Relaxed crystal structures

NaVO3 (R3c), relaxed in LDA:
{"group": "R3c", "cell": {"a": 5.197, "c": 13}, "sites": [["Na", "6a", 0, 0, 0.273], ["V", "6a", 0, 0, 0.0248], ["O", "18b", 0.1102, 0.3313, 0.0835]]}

NaVWO6 (R3), relaxed in r2SCAN:
{"group": "R3", "cell": {"a": 5.306, "c": 13.244}, "sites": [["Na", "3a", 0, 0, 0.272], ["W", "3a", 0, 0, 0.0205], ["V", "3a", 0, 0, 0.5251], ["O", "9b", 0.1191, 0.3368, 0.0841], ["O", "9b", 0.6726, 0.8887, 0.5829]]}

NaNbWO6 (P1), relaxed in r2SCAN:
{"group": "P1", "cell": {"a": 5.462, "b": 5.461, "c": 5.417, "alpha": 118.64, "beta": 91.56, "gamma": 120.08}, "sites": [["Na", "1a", 0, 0, 0], ["Nb", "1a", 0.2417, 0.5015, 0.747], ["W", "1a", 0.7462, 0.5124, 0.2558], ["O", "1a", 0.0319, 0.5757, 0.089], ["O", "1a", -0.0184, 0.0323, 0.5781], ["O", "1a", 0.4827, 0.0505, -0.0034], ["O", "1a", 0.4237, 0.4883, 0.4643], ["O", "1a", 0.5565, 0.6039, 0.0341], ["O", "1a", 0.9278, 0.5103, 0.55]]}

NaVWO6 (P1), relaxed in r2SCAN:
{"group": "P1", "cell": {"a": 5.272, "b": 5.279, "c": 5.294, "alpha": 116.86, "beta": 93.32, "gamma": 118.45}, "sites": [["Na", "1a", 0, 0, 0], ["V", "1a", 0.2602, 0.4941, 0.7364], ["W", "1a", 0.757, 0.4955, 0.2531], ["O", "1a", 0.0219, 0.4905, 0.0655], ["O", "1a", 0.0553, 0.0642, 0.5443], ["O", "1a", 0.4733, 0.0516, 0.0611], ["O", "1a", 0.4877, 0.5839, 0.5385], ["O", "1a", 0.5631, 0.5951, 0.0402], ["O", "1a", 0.9714, 0.5439, 0.5919]]}

NaVMoO6 (P1), relaxed in r2SCAN:
{"group": "P1", "cell": {"a": 5.253, "b": 5.333, "c": 5.252, "alpha": 115.7, "beta": 94.06, "gamma": 117.73}, "sites": [["Na", "1a", 0, 0, 0], ["V", "1a", 0.2659, 0.4933, 0.7331], ["Mo", "1a", 0.762, 0.4925, 0.2518], ["O", "1a", 0.0267, 0.4905, 0.0684], ["O", "1a", 0.07, 0.0816, 0.5408], ["O", "1a", 0.4895, 0.0709, 0.0791], ["O", "1a", 0.4983, 0.5989, 0.5458], ["O", "1a", 0.5692, 0.6001, 0.0454], ["O", "1a", 0.9855, 0.5682, 0.6065]]}

NaVWO6 (P1), relaxed in LDA:
{"group": "P1", "cell": {"a": 5.204, "b": 5.213, "c": 5.224, "alpha": 117.93, "beta": 91.93, "gamma": 119.06}, "sites": [["Na", "1a", 0, 0, 0], ["V", "1a", 0.2484, 0.4901, 0.7375], ["W", "1a", 0.7514, 0.4937, 0.2509], ["O", "1a", 0.0318, 0.4918, 0.0663], ["O", "1a", 0.0423, 0.0463, 0.5463], ["O", "1a", 0.4655, 0.0322, 0.0465], ["O", "1a", 0.4762, 0.5647, 0.5243], ["O", "1a", 0.5652, 0.5839, 0.0275], ["O", "1a", 0.9595, 0.5228, 0.5846]]}

Na3WO3N (Pmn21), relaxed in r2SCAN:
{"group": "Pmn2_1", "cell": {"a": 7.306, "b": 6.2, "c": 5.566}, "sites": [["Na", "4b", 0.2447, 0.3285, 0.985], ["Na", "2a", 0.5, 0.8301, 0.9823], ["W", "2a", 0, 0.8287, -0.0045], ["O", "4b", 0.2074, 0.6876, 0.8961], ["O", "2a", 0, 0.1112, 0.898], ["N", "2a", 0, 0.8256, 0.3109]]}

NaVWO6 (Ima2), relaxed in r2SCAN:
{"group": "Ima2", "cell": {"a": 6.924, "b": 10.231, "c": 7.275}, "sites": [["Na", "4b", 0.75, 0.2289, 0.75], ["V", "4a", 0, 0, 0.0295], ["W", "4b", 0.75, 0.7759, 0.7264], ["O", "4b", 0.75, 0.6909, -0.0198], ["O", "4b", 0.75, 0.0521, -0.0115], ["O", "8c", 0.9477, 0.8746, 0.7992], ["O", "8c", 0.945, 0.8737, 0.174]]}

NaVWO6 (Cc), relaxed in r2SCAN:
{"group": "Ia", "cell": {"a": 7.206, "b": 9.865, "c": 7.251, "beta": 90.35}, "sites": [["Na", "4a", 0.745, 0.2383, 0.75], ["V", "4a", 0.9751, 0.0095, 0.0287], ["W", "4a", 0.7571, 0.7748, 0.7316], ["O", "4a", 0.7587, 0.6828, 0.9886], ["O", "4a", 0.7618, 0.0738, 1.0073], ["O", "4a", 0.9474, 0.8787, 0.8153], ["O", "4a", 0.0685, 0.122, 0.8124], ["O", "4a", 0.9443, 0.8739, 0.1777], ["O", "4a", 0.0725, 0.1277, 0.1769]]}
